Relaxed structures: P63/mmc Zr(0001) on P21/m HfS3(001)

12 cells of Zr(0001) on 6 of HfS3(001), with [1-210] along [100]; the film is strained by +5.0% and −3.9% in the plane and −0.9% along its normal. The learned potential PET-MAD placed the film on the substrate, for up to three pairs of terminations. DFT then relaxed up to 6 Å on each side of the interface, with the rest of the substrate held and the rest of the film rigid, and the same atoms of each slab alone.

The interface (Hf36S108Zr60), relaxed in r2SCAN+rVV10:
204
Lattice="0 10.1914 0 -10.7726 0 0 0 0 50.4" pbc="T T F"
S -9.88 1.917 7.261
S -6.289 1.917 7.261
S -2.698 1.917 7.261
S -9.873 4.937 7.251
S -6.282 4.937 7.251
S -2.692 4.937 7.251
S -9.88 7.012 7.261
S -6.289 7.012 7.261
S -2.698 7.012 7.261
S -9.873 10.032 7.251
S -6.282 10.032 7.251
S -2.692 10.032 7.251
Hf -8.081 0.877 8.81
Hf -4.49 0.877 8.81
Hf -0.899 0.877 8.81
Hf -8.081 5.973 8.81
Hf -4.49 5.973 8.81
Hf -0.899 5.973 8.81
S -8.081 3.425 9.711
S -4.49 3.425 9.711
S -0.899 3.425 9.711
S -8.081 8.521 9.711
S -4.49 8.521 9.711
S -0.899 8.521 9.711
S -9.876 0.874 10.658
S -6.285 0.874 10.658
S -2.694 0.874 10.658
S -9.876 5.97 10.658
S -6.285 5.97 10.658
S -2.694 5.97 10.658
Hf -9.875 3.423 11.555
Hf -6.284 3.423 11.555
Hf -2.693 3.423 11.555
Hf -9.875 8.519 11.555
Hf -6.284 8.519 11.555
Hf -2.693 8.519 11.555
S -8.079 2.38 13.101
S -4.489 2.38 13.101
S -0.898 2.38 13.101
S -8.079 4.452 13.116
S -4.489 4.452 13.116
S -0.898 4.452 13.116
S -8.079 7.475 13.101
S -4.489 7.475 13.101
S -0.898 7.475 13.101
S -8.079 9.548 13.116
S -4.489 9.548 13.116
S -0.898 9.548 13.116
S -9.875 1.025 16.159
S -6.284 1.025 16.159
S -2.693 1.025 16.159
S -9.875 3.098 16.174
S -6.284 3.098 16.174
S -2.693 3.098 16.174
S -9.875 6.12 16.159
S -6.284 6.12 16.159
S -2.693 6.12 16.159
S -9.875 8.193 16.174
S -6.284 8.193 16.174
S -2.693 8.193 16.174
Hf -8.079 2.054 17.719
Hf -4.489 2.054 17.719
Hf -0.898 2.054 17.719
Hf -8.079 7.149 17.719
Hf -4.489 7.149 17.719
Hf -0.898 7.149 17.719
S -8.079 4.603 18.621
S -4.489 4.603 18.621
S -0.898 4.603 18.621
S -8.079 9.698 18.621
S -4.489 9.698 18.621
S -0.898 9.698 18.621
S -9.875 2.053 19.573
S -6.284 2.053 19.573
S -2.693 2.053 19.573
S -9.875 7.149 19.573
S -6.284 7.149 19.573
S -2.693 7.149 19.573
Hf -9.875 4.602 20.474
Hf -6.284 4.602 20.474
Hf -2.693 4.602 20.474
Hf -9.875 9.698 20.474
Hf -6.284 9.698 20.474
Hf -2.693 9.698 20.474
S -8.079 0.535 22.035
S -4.489 0.535 22.035
S -0.898 0.535 22.035
S -8.079 3.558 22.019
S -4.489 3.558 22.019
S -0.898 3.558 22.019
S -8.079 5.631 22.035
S -4.489 5.631 22.035
S -0.898 5.631 22.035
S -8.079 8.654 22.019
S -4.489 8.654 22.019
S -0.898 8.654 22.019
S -9.875 2.203 25.077
S -6.284 2.203 25.077
S -2.693 2.203 25.077
S -9.875 4.276 25.093
S -6.284 4.276 25.093
S -2.693 4.276 25.093
S -9.875 7.299 25.077
S -6.284 7.299 25.077
S -2.693 7.299 25.077
S -9.875 9.372 25.093
S -6.284 9.372 25.093
S -2.693 9.372 25.093
Hf -8.079 3.232 26.638
Hf -4.489 3.232 26.638
Hf -0.898 3.232 26.638
Hf -8.079 8.328 26.638
Hf -4.489 8.328 26.638
Hf -0.898 8.328 26.638
S -8.135 0.682 27.509
S -8.136 5.785 27.51
S -4.466 0.693 27.597
S -0.896 0.692 27.594
S -4.467 5.773 27.598
S -0.896 5.774 27.594
S -6.279 8.328 28.418
S -9.765 3.233 28.48
S -2.709 3.233 28.495
S -9.959 8.329 28.486
S -6.239 3.233 28.584
S -2.708 8.329 28.575
Hf -6.364 0.634 29.314
Hf -6.364 5.832 29.314
Hf -9.855 0.678 29.423
Hf -9.857 5.79 29.425
Hf -2.671 0.686 29.484
Hf -2.67 5.782 29.484
S -0.701 2.187 30.703
S -0.703 4.28 30.703
S -8.126 7.284 30.657
S -8.126 9.376 30.657
S -4.845 6.878 30.972
S -4.839 9.783 30.969
S -7.857 1.701 31.164
S -7.861 4.768 31.166
S -0.934 6.81 31.194
S -0.931 9.848 31.192
S -3.615 1.904 31.492
S -3.622 4.564 31.489
Zr -5.726 1.45 32.785
Zr -5.728 5.018 32.79
Zr -2.98 6.636 32.862
Zr -2.978 10.022 32.863
Zr -5.658 8.333 32.981
Zr -0.199 1.413 33.083
Zr -0.198 5.053 33.082
Zr -8.338 6.584 33.086
Zr -0.212 8.328 33.125
Zr -8.336 10.078 33.085
Zr -8.247 3.233 33.157
Zr -2.781 3.235 33.366
Zr -10.479 3.232 35.531
Zr -5.138 3.234 35.463
Zr -5.01 6.525 35.479
Zr -2.411 8.33 35.492
Zr -5.01 10.136 35.477
Zr -2.264 1.378 35.605
Zr -7.737 1.539 35.626
Zr -7.738 4.929 35.626
Zr -2.264 5.09 35.605
Zr -7.662 8.33 35.578
Zr -10.375 6.698 35.656
Zr -10.375 9.963 35.655
Zr -5.707 1.537 38.112
Zr -0.321 1.537 38.112
Zr -8.4 3.235 38.112
Zr -3.014 3.235 38.112
Zr -5.707 4.934 38.112
Zr -0.321 4.934 38.112
Zr -8.4 6.632 38.112
Zr -3.014 6.632 38.112
Zr -5.707 8.331 38.112
Zr -0.321 8.331 38.112
Zr -8.4 10.03 38.112
Zr -3.014 10.03 38.112
Zr -7.618 1.531 40.704
Zr -2.232 1.531 40.704
Zr -10.312 3.23 40.704
Zr -4.925 3.23 40.704
Zr -7.618 4.928 40.704
Zr -2.232 4.928 40.704
Zr -10.312 6.627 40.704
Zr -4.925 6.627 40.704
Zr -7.618 8.326 40.704
Zr -2.232 8.326 40.704
Zr -10.312 10.024 40.704
Zr -4.925 10.024 40.704
Zr -5.666 1.54 43.113
Zr -0.28 1.54 43.113
Zr -8.359 3.239 43.113
Zr -2.973 3.239 43.113
Zr -5.666 4.937 43.113
Zr -0.28 4.937 43.113
Zr -8.359 6.636 43.113
Zr -2.973 6.636 43.113
Zr -5.666 8.334 43.113
Zr -0.28 8.334 43.113
Zr -8.359 10.033 43.113
Zr -2.973 10.033 43.113

The strained slab of P63/mmc Zr(0001) alone (Zr60), relaxed in r2SCAN+rVV10:
60
Lattice="0 10.1914 0 -10.7726 0 0 0 0 23.04" pbc="T T F"
Zr -5.782 1.548 6.523
Zr -0.396 1.546 6.521
Zr -8.474 3.247 6.523
Zr -3.087 3.241 6.526
Zr -5.781 4.946 6.526
Zr -0.396 4.943 6.519
Zr -8.474 6.635 6.522
Zr -3.087 6.649 6.523
Zr -5.782 8.338 6.52
Zr -0.394 8.344 6.527
Zr -8.473 10.046 6.524
Zr -3.088 10.036 6.52
Zr -7.735 1.55 8.917
Zr -2.35 1.543 8.915
Zr -10.432 3.247 8.91
Zr -5.042 3.245 8.912
Zr -7.736 4.944 8.916
Zr -2.351 4.946 8.91
Zr -10.429 6.641 8.914
Zr -5.042 6.644 8.916
Zr -7.738 8.34 8.907
Zr -2.35 8.343 8.915
Zr -10.427 10.042 8.914
Zr -5.045 10.039 8.91
Zr -5.774 1.548 11.522
Zr -0.388 1.548 11.522
Zr -8.467 3.247 11.522
Zr -3.081 3.247 11.522
Zr -5.774 4.945 11.522
Zr -0.388 4.945 11.522
Zr -8.467 6.644 11.522
Zr -3.081 6.644 11.522
Zr -5.774 8.342 11.522
Zr -0.388 8.342 11.522
Zr -8.467 10.041 11.522
Zr -3.081 10.041 11.522
Zr -7.686 1.543 14.113
Zr -2.299 1.543 14.113
Zr -10.379 3.241 14.113
Zr -4.993 3.241 14.113
Zr -7.686 4.94 14.113
Zr -2.299 4.94 14.113
Zr -10.379 6.638 14.113
Zr -4.993 6.638 14.113
Zr -7.686 8.337 14.113
Zr -2.299 8.337 14.113
Zr -10.379 10.036 14.113
Zr -4.993 10.036 14.113
Zr -5.733 1.551 16.522
Zr -0.347 1.551 16.522
Zr -8.427 3.25 16.522
Zr -3.04 3.25 16.522
Zr -5.733 4.949 16.522
Zr -0.347 4.949 16.522
Zr -8.427 6.647 16.522
Zr -3.04 6.647 16.522
Zr -5.733 8.346 16.522
Zr -0.347 8.346 16.522
Zr -8.427 10.044 16.522
Zr -3.04 10.044 16.522
